Relaxed structures from a DFT study of a free-standing (111) film of 5 cation layers cut from polar orthorhombic (Pca21) ZrO2; polar axis c, at +1.5% biaxial strain, with 1 × (OH⁻ added on the positive face and H⁺ added on the negative face) per 47 Å² cell

They can include metastable forms, forms that only their symmetry keeps from distorting, and reference structures, such as a clean host or a free molecule. Many lattices were held, and may come from another functional. Learned potentials proposed many of the starting structures, and made any amorphous part.

A film (2 H, 41 O and 20 Zr atoms), relaxed in r2SCAN+rVV10:
63
Lattice="7.2826 0 0 3.6252 6.4734 0 0 0 29.9" pbc="T T F"
H 6.099 5.407 6.99
O 6.422 4.616 7.433
O 0.953 0.156 8.213
O 8.963 5.942 8.279
O 3.66 2.435 8.396
Zr 3.527 5.112 9.014
Zr 1.852 1.683 9.143
O 7.038 2.525 9.107
Zr 5.264 1.381 9.152
Zr 7.321 4.681 9.197
O 3.429 0.231 9.851
O 9.212 3.788 9.875
O 5.2 4.582 10.08
O 6.569 0.025 10.41
O 4.746 2.036 11.104
O 1.636 1.457 11.174
O 7.361 4.648 11.499
Zr 3.54 0.42 11.945
Zr 5.458 3.748 11.983
Zr 9 3.426 12.086
O 3.426 4.533 12.246
Zr 7.32 0.238 12.257
O 7.104 2.294 12.761
O 5.538 5.863 12.863
O 5.266 0.118 12.994
O 2.939 2.028 13.254
O 5.27 3.503 14.105
O 8.395 4.09 14.056
O 7.356 0.219 14.472
Zr 7.157 2.483 14.866
Zr 5.345 5.436 15.031
Zr 9.083 5.783 14.953
O 3.437 0.093 15.141
Zr 3.654 2.271 15.13
O 3.441 4.33 15.695
O 5.521 1.448 15.784
O 1.613 2.135 15.897
O 6.6 4.09 16.183
O 4.761 6.089 16.998
O 8.927 5.57 17.067
O 3.69 2.269 17.383
Zr 3.501 4.522 17.785
Zr 1.814 1.329 17.866
Zr 5.327 1.052 18.009
O 7.073 2.131 18.057
Zr 7.299 4.345 18.056
O 7.059 6.363 18.626
O 9.144 3.493 18.698
O 5.263 4.105 18.801
O 10.269 6.127 19.146
O 4.706 1.685 19.939
O 1.66 1.181 19.954
O 7.346 4.366 20.319
Zr 5.408 3.481 20.737
Zr 3.493 0.046 20.796
Zr 8.893 3.009 20.804
Zr 10.744 6.447 21.043
O 3.364 4.03 21.068
O 6.994 2.101 21.497
O 5.342 5.528 21.494
O 8.868 6.173 21.741
O 2.728 1.606 22.16
H 3.241 1.914 22.91

A film (2 H, 41 O and 20 Zr atoms), relaxed in r2SCAN+rVV10:
63
Lattice="7.2826 0 0 3.6252 6.4734 0 0 0 29.9" pbc="T T F"
H 8.864 3.817 7.009
O 8.27 3.367 7.62
O 0.968 0.129 8.224
O 8.95 5.921 8.277
O 3.667 2.511 8.415
Zr 1.762 1.793 9.008
Zr 3.515 5.13 9.081
Zr 5.188 1.381 9.204
Zr 7.455 4.616 9.298
O 6.901 2.54 9.38
O 3.458 0.199 9.826
O 9.257 3.832 10.032
O 5.26 4.574 9.995
O 6.521 0.018 10.436
O 1.628 1.449 11.118
O 4.66 2.057 11.135
O 7.377 4.654 11.481
Zr 3.519 0.415 11.915
Zr 5.47 3.747 11.956
Zr 9.031 3.388 12.117
O 3.461 4.535 12.246
Zr 7.333 0.252 12.254
O 7.102 2.3 12.748
O 5.548 5.85 12.849
O 5.257 0.128 12.988
O 2.898 2.005 13.267
O 5.27 3.488 14.082
O 8.382 4.094 14.055
O 7.364 0.226 14.455
Zr 7.153 2.482 14.86
Zr 9.081 5.79 14.933
Zr 5.343 5.426 15.017
O 3.431 0.09 15.147
Zr 3.655 2.265 15.128
O 3.443 4.328 15.675
O 5.523 1.44 15.777
O 1.609 2.145 15.894
O 6.581 4.081 16.175
O 4.753 6.088 16.981
O 8.923 5.56 17.051
O 3.691 2.268 17.367
Zr 3.498 4.519 17.767
Zr 1.811 1.325 17.851
Zr 5.327 1.045 17.997
O 7.07 2.128 18.046
Zr 7.299 4.341 18.042
O 7.056 6.36 18.608
O 9.145 3.488 18.685
O 5.26 4.106 18.788
O 10.265 6.123 19.13
O 1.656 1.175 19.937
O 4.7 1.683 19.922
O 7.345 4.364 20.3
Zr 5.405 3.48 20.722
Zr 3.491 0.043 20.779
Zr 8.891 3.005 20.785
Zr 10.742 6.443 21.026
O 3.361 4.028 21.057
O 6.991 2.099 21.476
O 5.341 5.525 21.478
O 8.865 6.173 21.725
O 2.724 1.602 22.141
H 3.238 1.912 22.891

A film (2 H, 41 O and 20 Zr atoms), relaxed in r2SCAN+rVV10:
63
Lattice="7.2826 0 0 3.6252 6.4734 0 0 0 29.8" pbc="T T F"
H 5.854 5.438 7.018
O 5.831 4.704 7.641
O 0.822 0.378 8.11
O 8.92 5.865 8.143
O 3.751 2.503 8.289
Zr 3.718 5.09 8.787
Zr 5.353 1.355 9.032
Zr 1.917 1.778 9.048
O 7.038 2.659 9.031
Zr 7.368 4.739 9.142
O 3.451 0.298 9.712
O 9.296 3.821 9.776
O 5.142 4.757 10.127
O 6.557 0.039 10.268
O 4.781 2.084 10.961
O 1.662 1.488 11.054
O 7.395 4.684 11.329
Zr 3.566 0.467 11.825
Zr 5.482 3.762 11.901
Zr 9.035 3.461 11.975
Zr 7.345 0.239 12.094
O 3.437 4.571 12.22
O 7.133 2.322 12.627
O 5.591 5.892 12.757
O 5.286 0.162 12.865
O 2.977 2.062 13.127
O 8.394 4.132 13.923
O 5.303 3.527 13.994
O 7.387 0.26 14.337
Zr 7.188 2.505 14.735
Zr 9.122 5.817 14.821
Zr 5.378 5.478 14.907
O 3.469 0.134 15.03
Zr 3.688 2.302 15.016
O 3.467 4.368 15.563
O 5.556 1.476 15.661
O 1.646 2.175 15.768
O 6.624 4.122 16.061
O 8.958 5.603 16.936
O 4.784 6.132 16.87
O 3.724 2.31 17.255
Zr 1.846 1.368 17.739
Zr 3.53 4.562 17.654
Zr 5.36 1.085 17.883
O 7.104 2.166 17.933
Zr 7.328 4.38 17.928
O 7.089 6.401 18.496
O 9.176 3.53 18.57
O 5.292 4.146 18.676
O 10.295 6.163 19.02
O 1.69 1.218 19.825
O 4.734 1.724 19.81
O 7.377 4.405 20.193
Zr 5.437 3.52 20.61
Zr 3.523 0.084 20.669
Zr 8.923 3.047 20.676
Zr 7.148 0.011 20.916
O 3.394 4.067 20.948
O 7.024 2.139 21.365
O 5.372 5.567 21.365
O 8.897 6.214 21.618
O 2.755 1.643 22.031
H 3.268 1.951 22.782
